Relaxed point defects in BN (P63/mmc)

Each is one defect in a periodic cell, named by the atoms that it adds and removes. Nearby atoms may have rearranged, and its site needn't be the most stable one. Unless it was free, the lattice is the bulk crystal's, which may come from another functional.

Cr in place of one B atom (B39CrN40, charge -1), loosely relaxed in r2SCAN+rVV10:
80
Lattice="-6.2482 -2.1644 -7.006 6.2482 -2.1644 -7.006 -1.2496 -6.4933 7.006" pbc="T T T"
N -0.026 -5.209 -11.747
Cr -0.012 -3.619 -10.77
N 0.024 -7.941 -8.832
B -1.229 -7.219 -8.801
N -1.237 -5.783 -8.764
N 1.284 -5.782 -8.786
B 0.022 -5.06 -8.812
B 2.528 -5.059 -8.772
N -2.485 -3.621 -8.762
N 2.534 -3.619 -8.774
B -3.724 -2.894 -8.797
B -1.232 -2.889 -8.814
B 1.279 -2.89 -8.8
B 3.773 -2.895 -8.796
B -2.484 -5.061 -8.75
N 0.025 -3.612 -8.649
N -3.775 -7.219 -5.356
B -3.775 -5.785 -5.366
B 1.233 -5.775 -5.373
B 3.727 -5.783 -5.426
N -5.017 -5.068 -5.366
N 2.48 -5.051 -5.386
B -0.024 -3.619 -5.368
N -1.276 -2.897 -5.357
N 1.227 -2.898 -5.368
N 1.236 -7.21 -5.349
B -1.273 -5.793 -5.262
N -2.523 -5.062 -5.312
N -0.024 -5.061 -5.332
B -2.532 -3.615 -5.275
B 2.49 -3.607 -5.297
B -2.551 -7.946 -5.058
B 0.009 -7.938 -5.06
N -1.273 -7.227 -5.092
B -5.035 -3.645 -5.073
B 4.985 -3.646 -5.071
N -3.775 -2.896 -5.107
N 3.727 -2.893 -5.104
N -2.652 -9.318 -4.726
N 0.11 -9.314 -4.737
N -4.974 -7.942 -1.823
N -2.473 -7.929 -1.775
N 0.024 -7.932 -1.766
N 2.522 -7.943 -1.803
B -6.223 -7.219 -1.824
B -3.722 -7.22 -1.807
B -1.225 -7.213 -1.763
B 1.27 -7.219 -1.786
B 3.77 -7.223 -1.805
N -3.722 -5.777 -1.811
N -1.225 -5.772 -1.765
N 1.273 -5.776 -1.782
N 3.771 -5.781 -1.795
B -4.973 -5.054 -1.81
B -2.476 -5.054 -1.78
B 0.023 -5.055 -1.771
B 2.522 -5.059 -1.771
N -2.47 -3.613 -1.768
N 0.025 -3.613 -1.775
B -1.224 -2.891 -1.775
B 1.272 -2.89 -1.766
N -1.223 -1.45 -1.791
N 1.272 -1.449 -1.788
B 0.024 -0.726 -1.799
N 2.517 -3.618 -1.747
N -1.274 -7.227 1.532
B -1.273 -5.782 1.522
N -2.523 -5.061 1.524
N -0.025 -5.063 1.532
B -2.521 -7.946 1.591
B -0.025 -7.947 1.594
N -3.76 -7.226 1.638
N 1.212 -7.226 1.649
B -3.771 -5.782 1.603
B 1.228 -5.782 1.609
B -0.022 -3.618 1.6
N -1.279 -2.907 1.635
B -5.001 -7.925 1.935
B 2.456 -7.921 1.946
N -1.225 -5.777 5.185
